Relaxed structures: amorphous SiO2/HfO2 with an oxide layer of 50% Na and 50% W

Each slab has the added oxide between SiO2 below and HfO2 above. Learned potentials melted, quenched and relaxed it. DFT then relaxed only its middle, for up to 12 steps.

A slab (Hf24Na4O110Si24W4), relaxed in r2SCAN:
166
Lattice="10.5 0 0 0 10.5 0 0 0 29" pbc="T T F"
O 0.204 5.249 5.021
O 2.096 7.242 5.155
O 9.776 2.42 5.276
O 7.091 1.838 5.422
O 10 7.893 5.377
O 7.37 8.236 5.36
O 4.869 7.239 5.491
O 8.949 10.359 5.486
Si 0.604 6.722 5.642
Si 8.625 1.405 5.908
Si 10.411 3.842 5.858
O 4.255 3.054 6.027
Si 3.409 7.758 6
Si 8.78 8.806 5.958
O 3.461 9.398 6.024
Si 6.324 7.329 6.212
Si 5.748 2.313 6.309
O 1.421 3.504 6.441
O 7.015 5.874 6.402
O 5.224 0.851 6.831
O 9.135 4.276 6.771
Si 2.862 2.906 6.948
O 2.651 1.291 7.018
Si 3.783 0.12 7.055
O 6.499 3.457 7.181
Si 7.624 4.631 7.226
O 0.657 6.54 7.259
O 3.221 7.095 7.478
O 8.755 1.414 7.551
O 8.639 8.682 7.607
O 6.136 8.044 7.676
Si 1.826 6.92 8.301
O 3.176 3.6 8.406
O 3.758 9.966 8.516
Si 7.291 8.768 8.566
O 7.843 4.937 8.789
O 7.026 10.352 8.814
Si 8.397 0.961 9.039
O 10.347 4.072 9.182
O 1.93 5.601 9.223
O 1.726 8.273 9.163
Na 4.445 5.202 9.369
Si 1.461 3.983 9.588
O 9.801 0.384 9.712
O 1.385 2.215 9.688
Si 8.819 3.967 9.721
Si 2.913 9.249 9.707
O 8.155 2.424 9.765
O 6.972 8.079 9.987
Na 3.738 2.075 10.183
Si 0.711 0.934 10.431
O 4.128 8.461 10.444
O 2.016 10.386 10.478
Si 5.612 7.835 10.901
O 5.457 6.255 11.088
O 4.754 3.801 11.239
O 1.771 4.129 11.18
O 8.848 4.553 11.213
O 0.312 1.197 11.987
O 5.954 8.63 12.257
Si 1.894 4.874 12.621
W 5.084 4.864 12.617
Si 8.451 4.197 12.738
O 3.343 5.614 12.697
O 0.797 6.069 12.786
O 6.867 4.166 12.868
O 8.919 2.682 13.085
O 8.737 0.028 13.221
Si 9.759 1.315 13.218
O 9.448 7.963 13.366
O 1.813 3.701 13.721
O 9.036 5.314 13.746
O 5.774 6.411 13.722
Si 5.884 8.003 13.748
Si 10.124 6.524 13.806
O 4.616 3.7 13.962
Si 8.675 9.176 14.139
O 4.516 8.607 14.411
O 2.343 0.537 14.518
O 7.175 8.663 14.503
Hf 3.106 2.442 14.613
O 4.728 0.947 14.718
O 10.436 1.351 14.693
Na 6.523 2.461 14.866
O 0.146 6.804 15.301
W 3.687 10.002 15.286
O 9.368 9.589 15.582
O 2.196 8.986 16.091
O 8.442 2.221 16.261
O 3.071 2.747 16.44
W 9.927 1.208 16.524
Hf 0.197 8.305 16.577
O 4.292 10.077 16.938
O 0.545 2.309 17.27
O 0.517 10.256 17.585
O 9.203 7.629 17.864
O 8.918 0.826 18.125
O 6.219 1.206 18.233
O 6.583 4.416 18.207
O 9.017 4.362 18.207
O 6.346 7.586 18.242
O 1.273 7.727 18.206
Na 7.567 9.57 18.159
O 1.317 4.611 18.323
O 3.833 4.637 18.267
O 3.829 7.787 18.266
Hf 2.63 9.527 18.289
Hf 2.588 2.944 18.384
Hf 7.726 2.61 18.516
Hf 7.93 6.052 18.566
O 3.046 0.948 18.653
Hf 2.652 6.173 18.774
Hf 10.356 0.674 19.712
Hf 4.961 1 19.705
Hf 10.395 4.245 19.715
Hf 5.264 4.445 19.732
W 5.287 7.929 19.676
Hf 10.366 7.881 19.792
O 4.146 9.51 19.806
O 9.246 2.481 19.909
O 4.048 2.795 19.894
O 9.306 6.122 20.017
O 9.31 9.542 20.014
O 1.261 2.584 20.06
O 1.382 9.599 20.074
O 6.562 2.715 20.221
O 6.644 6.166 20.2
O 4.197 6.319 20.159
O 6.483 9.306 20.185
O 1.357 6.206 20.279
O 0.179 0.856 21.839
O 5.427 0.855 21.84
O 0.178 4.354 21.836
O 5.427 4.355 21.841
O 0.177 7.861 21.838
O 5.428 7.854 21.837
O 2.707 0.859 22.033
O 7.957 0.853 22.038
O 2.706 4.358 22.035
O 7.954 4.352 22.035
O 2.705 7.86 22.03
O 7.955 7.856 22.036
Hf 1.592 2.608 22.321
Hf 6.841 2.602 22.325
Hf 1.592 6.11 22.318
Hf 6.842 6.104 22.323
Hf 1.589 9.61 22.319
Hf 6.841 9.605 22.324
Hf 4.175 0.856 23.424
Hf 9.429 0.854 23.426
Hf 4.178 4.357 23.426
Hf 9.429 4.353 23.422
Hf 4.175 7.858 23.421
Hf 9.428 7.857 23.424
O 0.223 2.608 23.794
O 5.472 2.605 23.798
O 0.224 6.109 23.791
O 3.032 6.11 23.845
O 5.474 6.109 23.797
O 8.284 6.104 23.847
O 0.219 9.61 23.794
O 3.025 9.609 23.849
O 5.466 9.605 23.792
O 3.03 2.609 23.85
O 8.282 2.605 23.852
O 8.277 9.605 23.857

A slab (Hf24Na4O110Si24W4), relaxed in r2SCAN:
166
Lattice="10.5 0 0 0 10.5 0 0 0 29" pbc="T T F"
O 7.592 0.254 5.027
O 5.003 0.852 5.017
O 8.409 8.034 5.032
O 2.281 0.068 5.303
O 10.147 10.115 5.253
O 7.334 5.437 5.404
O 4.732 4.597 5.467
O 6.743 2.852 5.572
Si 8.635 9.6 5.554
Si 6.46 1.243 5.687
O 2.041 4.934 5.74
Si 3.574 0.929 5.815
O 3.147 2.494 5.77
O 9.927 5.965 5.837
Si 8.407 6.592 5.862
Si 6.264 4.363 6.022
Si 3.355 4.049 6.155
Si 0.918 10.482 6.201
Si 0.693 5.272 6.608
O 0.814 1.424 6.924
O 8.428 9.501 7.163
O 3.861 0.274 7.291
O 6.341 0.931 7.279
O 0.218 3.897 7.273
O 7.872 6.981 7.354
O 0.94 9.397 7.405
O 5.873 8.886 7.47
O 6.105 4.55 7.654
O 3.555 4.084 7.781
O 1.153 6.205 7.836
Si 7.405 8.448 7.859
Si 5.293 10.36 7.932
Si 0.314 2.493 8.014
O 9.287 2.164 8.407
Si 4.897 4.13 8.694
Si 0.592 9.274 9.018
Si 0.073 6.342 9.143
Na 3.067 7.473 9.191
O 10.206 7.881 9.167
O 1.25 2.412 9.357
O 9.134 5.547 9.397
O 9.925 10.347 9.412
O 5.376 2.811 9.501
O 7.437 8.665 9.473
O 5.256 10.275 9.531
Si 9.123 1.191 9.708
O 4.741 5.344 9.781
O 1.909 9.212 9.85
O 7.527 1.157 9.948
O 1.075 5.762 10.268
Si 6.144 9.155 10.332
O 5.191 7.83 10.376
Si 6.627 2.4 10.488
O 7.625 3.672 10.626
Si 8.321 5.125 10.775
Si 5.36 6.319 10.942
O 9.841 1.855 11.01
Si 0.943 2.121 10.964
O 6.964 6.026 11.187
O 1.735 0.863 11.603
O 1.207 3.542 11.734
Si 0.708 5.085 11.706
O 6.475 9.739 11.789
O 6.014 1.907 11.897
O 9.555 5.164 11.877
O 4.252 6.319 12.152
O 4.106 0.155 12.266
O 2.586 8.526 12.382
Si 2.573 10.193 12.419
Si 5.658 0.448 12.556
O 1.611 6.001 12.689
Si 2.9 6.999 12.866
O 8.795 0.89 13.945
O 2.129 10.497 13.988
O 5.985 0.459 14.118
O 2.189 2.961 14.425
O 3.222 6.917 14.443
Na 4.124 4.045 14.795
W 7.643 0.656 15.175
W 2.126 1.406 15.239
O 6.418 2.732 15.399
O 0.7 6.597 15.738
O 7.777 9.488 15.688
O 5.815 5.338 15.844
O 0.653 1.492 16.134
Na 0.136 3.732 16.218
W 2.358 6.811 16.156
Na 6.495 7.515 16.331
O 3.488 1.476 16.428
O 3.054 5.177 16.547
O 8.359 1.56 16.614
W 6.629 3.995 16.627
O 8.317 4.747 16.621
O 2.945 8.47 16.627
O 5.131 3.766 17.916
O 9.991 3.345 18.348
O 2.125 6.735 18.275
O 4.691 10.276 18.349
O 7.449 3.355 18.428
O 4.67 6.875 18.358
O 7.422 6.923 18.388
O 9.925 6.871 18.407
O 9.943 10.28 18.405
O 2.426 3.294 18.478
O 2.18 10.335 18.458
O 7.473 10.283 18.497
Hf 3.411 1.427 18.572
Hf 3.539 5.096 18.639
Hf 8.787 1.506 18.664
Hf 8.829 5.142 18.709
Hf 3.517 8.628 18.679
Hf 8.775 8.603 18.855
O 4.969 1.737 19.884
Hf 0.911 3.314 19.891
Hf 0.853 6.821 19.922
Hf 6.079 6.864 19.916
Hf 0.83 10.339 19.938
Hf 6.076 10.376 19.91
Hf 6.122 3.395 19.955
O 10.26 1.596 20.137
O 4.963 5.058 20.147
O 10.273 5.07 20.16
O 5.003 8.603 20.163
O 2.285 5.131 20.325
O 7.53 5.109 20.34
O 2.265 8.507 20.318
O 10.223 8.571 20.26
O 2.272 1.544 20.358
O 7.506 1.608 20.36
O 7.511 8.545 20.426
O 1.122 3.332 22.03
O 6.371 3.335 22.041
O 1.119 6.836 22.035
O 6.367 6.838 22.047
O 1.118 10.327 22.03
O 6.365 10.331 22.043
O 3.651 3.331 22.231
O 8.898 3.333 22.235
O 3.65 6.831 22.228
O 8.896 6.833 22.235
O 3.647 10.329 22.236
O 8.894 10.328 22.239
Hf 2.538 1.579 22.514
Hf 7.786 1.58 22.525
Hf 2.536 5.08 22.513
Hf 7.783 5.081 22.528
Hf 2.533 8.579 22.516
Hf 7.78 8.581 22.53
Hf 5.121 3.329 23.625
Hf 10.376 3.329 23.619
Hf 5.115 6.83 23.628
Hf 10.37 6.83 23.621
Hf 5.119 10.329 23.628
Hf 10.374 10.327 23.62
O 1.169 1.577 23.984
O 3.974 1.581 24.047
O 6.416 1.582 23.996
O 9.229 1.581 24.048
O 1.169 5.076 23.987
O 3.972 5.083 24.045
O 6.415 5.078 24.002
O 9.228 5.083 24.049
O 1.169 8.582 23.994
O 3.972 8.577 24.047
O 6.415 8.585 24.008
O 9.227 8.578 24.052

A slab (Hf24Na4O110Si24W4), relaxed in r2SCAN:
166
Lattice="10.5 0 0 0 10.5 0 0 0 30" pbc="T T F"
O 1.678 7.81 5.418
O 2.26 10.498 5.651
O 1.025 2.388 5.861
O 1.518 5.007 5.916
O 9.948 6.637 5.883
O 4.038 8.484 6.07
O 7.526 5.428 6.189
Si 1.042 6.544 6.2
Si 2.509 8.99 6.176
Si 2.102 1.363 6.526
O 3.497 2.172 6.516
O 5.747 3.474 6.591
Si 0.705 3.779 6.636
O 9.637 4.157 6.609
O 5.216 6.1 6.551
O 5.687 0.768 6.676
Si 9.001 5.64 6.738
Si 6.244 4.941 7.037
Si 4.978 2.168 7.13
Si 4.938 7.596 7.079
O 6.199 8.6 7.351
O 2.074 9.091 7.729
O 1.365 6.654 7.799
Si 6.011 10.142 7.817
O 1.629 1.094 8.075
O 0.963 3.523 8.238
O 8.922 6.267 8.229
O 4.189 7.248 8.447
O 7.383 0.137 8.485
O 9.574 1.588 8.534
O 6.573 4.87 8.644
Si 1.471 7.997 8.724
O 4.911 2.234 8.774
O 4.709 10.22 8.843
Si 0.591 2.062 8.878
O 10.448 8.305 9.151
Si 8.236 1.189 9.353
Si 9.504 7.033 9.522
O 7.476 2.561 9.648
Si 4.661 1.024 9.862
Si 6.986 4.047 9.988
Si 3.784 7.11 9.988
O 2.324 7.813 10.07
O 3.674 5.539 10.347
O 10.383 5.925 10.374
O 0.639 2.094 10.482
O 8.34 7.578 10.529
O 8.728 0.325 10.611
O 3.289 1.429 10.657
O 8.18 4.687 10.881
O 5.75 4.015 11.011
O 4.781 7.779 11.027
O 5.728 0.851 11.055
Si 4.478 4.854 11.568
Si 9.583 5.148 11.55
Si 0.363 2.325 12.049
Si 3.223 2.155 12.111
Si 8.729 0.182 12.192
O 3.506 3.725 12.167
O 10.312 3.858 12.216
Si 8.353 7.648 12.165
Si 5.274 7.689 12.611
O 8.947 9.115 12.598
O 5.465 9.346 12.635
Si 5.768 0.395 12.717
O 9.852 1.245 12.743
O 4.953 5.927 12.668
O 9.218 6.316 12.656
O 7.394 0.792 12.844
O 1.763 2.014 12.784
O 6.916 7.366 12.834
O 4.334 1.393 13.063
Na 6.935 5.185 13.83
O 4.372 7.791 14.108
O 5.797 0.425 14.538
Na 8.082 2.006 14.641
W 4.268 1.25 15.209
O 3.507 2.913 15.229
O 2.811 5.574 15.181
O 2.994 0.089 15.29
O 6.508 3.407 15.273
O 9.447 3.926 15.299
O 1.623 8.115 15.271
W 3.132 7.3 15.383
Na 5.828 9.385 16.493
O 1.083 2.533 16.563
Hf 2.832 4.072 16.726
O 7.704 5.842 16.743
O 7.992 8.587 16.718
W 10.168 3.585 16.832
O 4.904 1.153 16.87
Na 1.322 0.126 17.011
Hf 6.513 4.103 17.007
O 0.977 5.061 16.953
O 4.696 4.9 17.055
O 3.735 7.5 17.072
O 8.898 2.358 17.446
W 7.892 7.295 17.845
O 3.259 2.832 18.305
O 9.707 7.326 18.338
O 6.085 7.798 18.271
O 6.365 2.652 18.503
O 9.753 4.567 18.535
O 3.022 10.448 18.618
O 9.608 10.351 18.575
O 2.74 5.361 18.738
O 6.299 10.467 18.711
Hf 0.794 6.101 18.813
Hf 4.64 6.301 18.791
Hf 8.023 1.044 18.915
Hf 4.534 1.243 18.929
O 6.433 5.337 18.882
O 1.279 7.944 19.566
O 7.96 7.975 19.789
Hf 9.865 9.091 20.036
O 1.091 2.765 20.148
O 4.355 7.902 20.059
Hf 6.191 9.013 20.144
Hf 2.86 3.714 20.169
Hf 2.732 9.272 20.169
O 8.196 2.465 20.28
Hf 6.43 3.877 20.269
Hf 9.827 3.658 20.362
O 4.557 2.589 20.469
O 4.567 5.139 20.597
O 0.842 5.284 20.629
O 0.982 10.213 20.723
O 8.043 10.326 20.653
O 4.584 10.401 20.669
O 8.107 4.956 20.792
O 2.789 3.942 22.334
O 6.291 3.942 22.336
O 9.791 3.944 22.337
O 2.791 9.193 22.323
O 6.288 9.195 22.324
O 9.791 9.198 22.322
O 2.79 1.219 22.518
O 6.29 1.219 22.521
O 9.79 1.223 22.519
O 2.791 6.466 22.529
O 6.291 6.467 22.527
O 9.791 6.469 22.517
Hf 1.039 0.104 22.805
Hf 4.539 0.103 22.804
Hf 8.04 0.106 22.804
Hf 1.04 5.352 22.818
Hf 4.54 5.353 22.819
Hf 8.041 5.352 22.82
Hf 2.79 2.685 23.914
Hf 6.29 2.685 23.916
Hf 9.791 2.685 23.917
Hf 2.791 7.941 23.91
Hf 6.291 7.941 23.91
Hf 9.791 7.94 23.904
O 1.04 1.535 24.336
O 4.538 1.536 24.334
O 8.04 1.536 24.338
O 1.041 3.978 24.29
O 4.539 3.978 24.288
O 8.039 3.978 24.292
O 1.036 6.791 24.34
O 4.541 6.791 24.343
O 8.044 6.792 24.34
O 1.039 9.231 24.276
O 4.538 9.232 24.277
O 8.037 9.231 24.273

A slab (Hf24Na4O110Si24W4), relaxed in r2SCAN:
166
Lattice="10.5 0 0 0 10.5 0 0 0 30" pbc="T T F"
O 5.72 2.302 5.516
O 0.426 2.668 5.451
O 3.056 2.138 5.573
O 8.345 2.953 5.604
O 6.562 4.777 6.082
Si 6.883 3.196 6.211
Si 9.728 3.36 6.312
Si 4.426 1.811 6.364
Si 1.737 2.535 6.407
O 10.031 4.957 6.437
O 4.343 6.039 6.406
O 3.531 8.483 6.484
O 1.696 6.511 6.585
O 4.562 0.267 6.741
Si 3.181 6.99 6.986
Si 5.746 5.693 7.131
O 1.871 3.975 7.175
Si 0.891 5.282 7.277
O 1.403 1.349 7.483
O 6.633 6.939 7.619
Si 4.098 9.515 7.607
O 4.299 2.592 7.787
O 6.863 2.815 7.806
O 9.836 2.84 7.866
O 9.449 0.381 8.341
Si 0.095 1.511 8.439
O 5.412 4.876 8.492
O 5.341 8.984 8.496
Si 5.512 3.273 8.606
O 3.284 7.019 8.621
O 7.892 8.933 8.668
O 0.522 5.616 8.815
Si 6.588 8.017 8.823
O 2.936 9.624 8.759
Si 8.448 10.242 9.42
Si 1.9 6.399 9.554
O 7.25 0.735 9.85
O 0.481 1.869 9.942
O 5.43 2.715 10.095
O 1.517 7.817 10.194
Si 2.516 9.132 10.247
O 6.486 7.425 10.315
O 7.34 4.596 10.624
O 2.423 5.379 10.713
O 9.318 9.902 10.743
Na 5.194 5.226 10.82
Si 6.316 1.58 10.88
O 1.518 10.176 10.959
O 3.781 8.92 11.225
Si 0.269 2.422 11.436
O 5.184 0.641 11.49
O 9.571 3.434 11.578
Si 0.088 10.14 11.707
Si 7.983 3.782 11.773
O 1.692 3.084 11.877
Si 6.794 7.588 11.905
O 7.209 2.304 12.012
Si 2.086 4.646 12.161
O 8.389 7.538 12.259
Si 4.7 9.805 12.285
O 0.061 1.117 12.402
O 6.081 8.921 12.469
O 6.08 6.303 12.588
O 0.037 9.007 12.846
O 0.809 5.273 12.932
O 3.378 4.684 13.085
O 7.906 4.499 13.262
Si 9.381 8.051 13.443
Na 2.386 1.495 13.601
O 3.969 10.282 13.603
Si 6.744 5.455 13.823
O 10.145 6.972 14.381
O 8.418 8.9 14.446
O 5.567 4.535 14.463
Si 0.469 5.577 14.499
O 4.089 6.894 14.509
Na 5.714 2.208 14.801
O 7.279 6.543 14.872
W 3.818 5.263 14.988
O 8.46 2.273 15.18
O 10.049 4.524 15.327
O 1.899 5.592 15.289
Na 3.938 8.976 15.355
O 3.375 3.206 15.45
O 0.815 2.166 15.632
W 7.637 8.11 15.964
W 9.716 2.844 16.187
O 5.978 8.536 16.206
O 4.417 5.424 16.702
Hf 2.55 2.369 16.945
O 8.333 9.529 16.935
O 8.494 6.907 17.072
O 4.119 1.082 17.238
O 1.524 0.404 17.312
O 9.445 1.492 17.582
O 8.898 3.874 17.701
O 0.845 3.364 18.038
O 3.293 3.745 18.487
Hf 8.127 5.612 18.535
O 6.365 6.803 18.486
O 6.472 4.223 18.612
O 10.389 9.01 18.64
O 2.997 9.175 18.641
Hf 4.839 5.468 18.718
O 2.987 6.421 18.66
Hf 8.553 10.371 18.693
Hf 4.63 0.059 18.849
O 6.517 9.753 18.83
O 10.179 5.993 18.884
W 1.314 10.253 18.934
Hf 1.478 5.17 19.018
Hf 9.738 2.764 19.298
O 2.665 0.994 19.631
O 7.958 1.628 19.587
O 0.079 0.908 19.713
O 5.101 1.669 19.947
Hf 6.521 8.069 20.116
Hf 6.642 2.996 20.182
O 8.221 6.815 20.235
Hf 10.102 7.659 20.237
Hf 3.094 7.81 20.232
Hf 3.301 2.768 20.26
O 8.46 4.032 20.439
O 4.85 6.795 20.39
O 8.484 9.284 20.513
O 1.503 3.882 20.575
O 4.835 4.137 20.642
O 1.387 6.659 20.563
O 4.751 9.31 20.632
O 1.419 9.214 20.661
O 3.138 2.877 22.296
O 6.646 2.875 22.299
O 10.136 2.877 22.299
O 3.137 8.129 22.289
O 6.641 8.124 22.291
O 10.135 8.128 22.288
O 3.14 0.155 22.485
O 6.639 0.152 22.48
O 10.135 0.155 22.483
O 3.135 5.401 22.492
O 6.638 5.401 22.492
O 10.134 5.402 22.491
Hf 1.383 4.288 22.782
Hf 4.886 4.289 22.783
Hf 8.386 4.284 22.786
Hf 1.385 9.541 22.769
Hf 4.888 9.538 22.773
Hf 8.387 9.535 22.769
Hf 3.139 1.624 23.878
Hf 6.639 1.617 23.878
Hf 10.136 1.62 23.879
Hf 3.134 6.877 23.875
Hf 6.637 6.874 23.878
Hf 10.134 6.876 23.875
O 1.383 8.168 24.241
O 4.882 8.169 24.247
O 8.386 8.167 24.247
O 1.386 0.473 24.298
O 4.891 0.473 24.301
O 8.385 0.468 24.299
O 1.388 2.915 24.253
O 4.886 2.915 24.253
O 8.387 2.912 24.261
O 1.383 5.727 24.306
O 4.886 5.729 24.305
O 8.384 5.725 24.308

A slab (Hf24Na4O110Si24W4), relaxed in r2SCAN:
166
Lattice="10.5 0 0 0 10.5 0 0 0 30" pbc="T T F"
O 8.34 2.939 5.479
O 9.342 5.638 5.718
O 2.795 9.296 5.909
O 0.24 7.899 6.042
O 4.373 0.968 6.067
O 0.444 3.66 6.077
Si 9.357 4.074 6.165
O 2.63 5.498 6.183
O 7.881 7.636 6.439
O 5.598 9.187 6.489
O 5.832 3.13 6.607
Si 9.432 7.019 6.586
Si 4.148 9.952 6.614
O 2.979 3.093 6.684
Si 1.805 4.212 6.809
O 5.072 6.774 6.777
Si 1.552 8.604 6.782
Si 4.413 2.364 6.915
Si 7.42 2.819 6.887
Si 6.339 7.835 7.053
Si 3.541 6.37 7.231
O 8.438 3.956 7.563
O 2.469 7.542 7.646
O 0.802 9.751 7.645
O 7.462 1.465 7.82
O 9.897 6.681 8.126
O 3.784 10.035 8.207
O 1.189 4.68 8.265
O 4.423 2.023 8.504
O 3.766 5.393 8.506
O 6.7 7.83 8.631
Si 0.62 0.262 8.885
O 9.77 1.144 8.871
O 1.883 1.278 8.885
Si 3.447 0.871 9.068
Si 0.252 5.694 9.127
Si 8.202 1.289 9.275
O 6.02 5.511 9.806
O 9.858 4.637 9.996
Si 4.398 5.36 9.96
Si 6.852 6.9 9.957
O 7.752 2.609 10.114
O 0.544 9.822 10.191
O 7.791 0.062 10.294
O 1.071 6.53 10.272
O 8.306 6.519 10.548
O 3.632 1.003 10.68
O 3.89 4.017 10.674
O 3.933 6.619 10.877
O 6.291 7.815 11.112
Si 9.067 5.265 11.247
O 4.199 9.343 11.522
Si 7.34 2.866 11.663
Si 0.47 9.728 11.796
Si 7.963 0.064 11.941
Si 0.941 6.706 11.898
O 5.792 2.966 12.003
Si 3.398 0.169 12.06
O 8.113 4.248 12.074
Si 4.337 3.65 12.202
Si 5.528 8.707 12.154
O 0.578 8.21 12.259
O 9.486 10.156 12.321
O 1.786 0.004 12.35
O 10.157 5.788 12.35
O 7.857 1.581 12.5
Si 3.873 6.472 12.502
O 6.748 9.702 12.653
O 2.272 6.407 12.788
O 4.576 5.101 12.929
O 3.254 2.788 12.979
O 4.781 7.664 13.225
O 4.103 0.412 13.501
O 10.355 3.01 14.331
Na 8.762 4.698 14.43
Hf 3.61 1.949 14.803
O 5.095 3.341 14.856
Na 4.239 8.965 15.025
O 7.332 6.142 15.338
O 2.427 0.421 15.623
O 2.217 3.107 15.743
O 7.623 2.969 15.823
O 0.279 9.146 15.765
W 0.415 3.044 15.962
Na 8.709 10.328 16.056
W 6.02 3.178 16.42
O 4.889 1.548 16.53
O 10.14 4.57 16.536
O 10.262 1.461 16.611
O 5.36 7.807 16.614
W 1.613 9.732 16.689
W 6.982 6.908 16.849
O 2.741 8.345 16.756
O 8.002 8.307 16.779
O 5.67 4.886 17.077
O 8.142 6.021 18.183
O 6.213 2.647 18.267
O 0.838 3.103 18.329
O 0.746 10.139 18.285
O 8.557 -0.001 18.407
Hf 4.298 8.333 18.368
O 3.254 10.237 18.35
O 0.451 6.53 18.544
Na 9.699 8.354 18.467
O 3.665 3.145 18.641
O 8.779 3.058 18.619
O 3.286 6.485 18.56
Hf 10.043 4.799 18.69
Hf 4.723 1.225 18.833
Hf 9.971 1.413 18.778
O 5.733 9.801 18.848
Hf 4.578 4.98 18.932
O 5.82 6.94 18.919
Hf 7.363 3.003 20.033
Hf 2.107 3.078 20.012
Hf 1.819 6.633 20.027
Hf 7.402 10.178 19.964
Hf 7.389 6.409 20.076
Hf 2.009 10.034 20.095
O 0.92 1.328 20.22
O 6.154 4.686 20.152
O 6.156 1.346 20.308
O 0.898 4.741 20.267
O 0.914 8.413 20.332
O 8.186 8.287 20.353
O 3.497 8.409 20.358
O 3.456 1.292 20.478
O 8.711 1.341 20.533
O 8.722 4.873 20.468
O 3.396 4.835 20.564
O 2.267 3.078 22.165
O 7.519 3.078 22.155
O 2.268 6.577 22.167
O 7.519 6.578 22.155
O 2.267 10.08 22.166
O 7.518 10.079 22.156
O 4.793 3.074 22.361
O 10.046 3.075 22.356
O 4.793 6.573 22.359
O 10.046 6.575 22.354
O 4.793 10.074 22.361
O 10.045 10.073 22.357
Hf 8.932 1.324 22.641
Hf 8.932 4.824 22.64
Hf 8.933 8.324 22.64
Hf 3.68 1.324 22.653
Hf 3.68 4.823 22.652
Hf 3.681 8.323 22.651
Hf 1.015 3.073 23.748
Hf 6.269 3.073 23.742
Hf 1.014 6.573 23.748
Hf 6.269 6.573 23.742
Hf 1.015 10.073 23.749
Hf 6.269 10.072 23.743
O 2.309 1.327 24.125
O 7.562 1.326 24.113
O 2.309 4.824 24.124
O 7.562 4.826 24.111
O 2.31 8.326 24.122
O 7.561 8.325 24.11
O 5.122 1.323 24.174
O 10.369 1.324 24.169
O 5.122 4.824 24.173
O 10.368 4.825 24.17
O 5.122 8.323 24.173
O 10.368 8.322 24.17
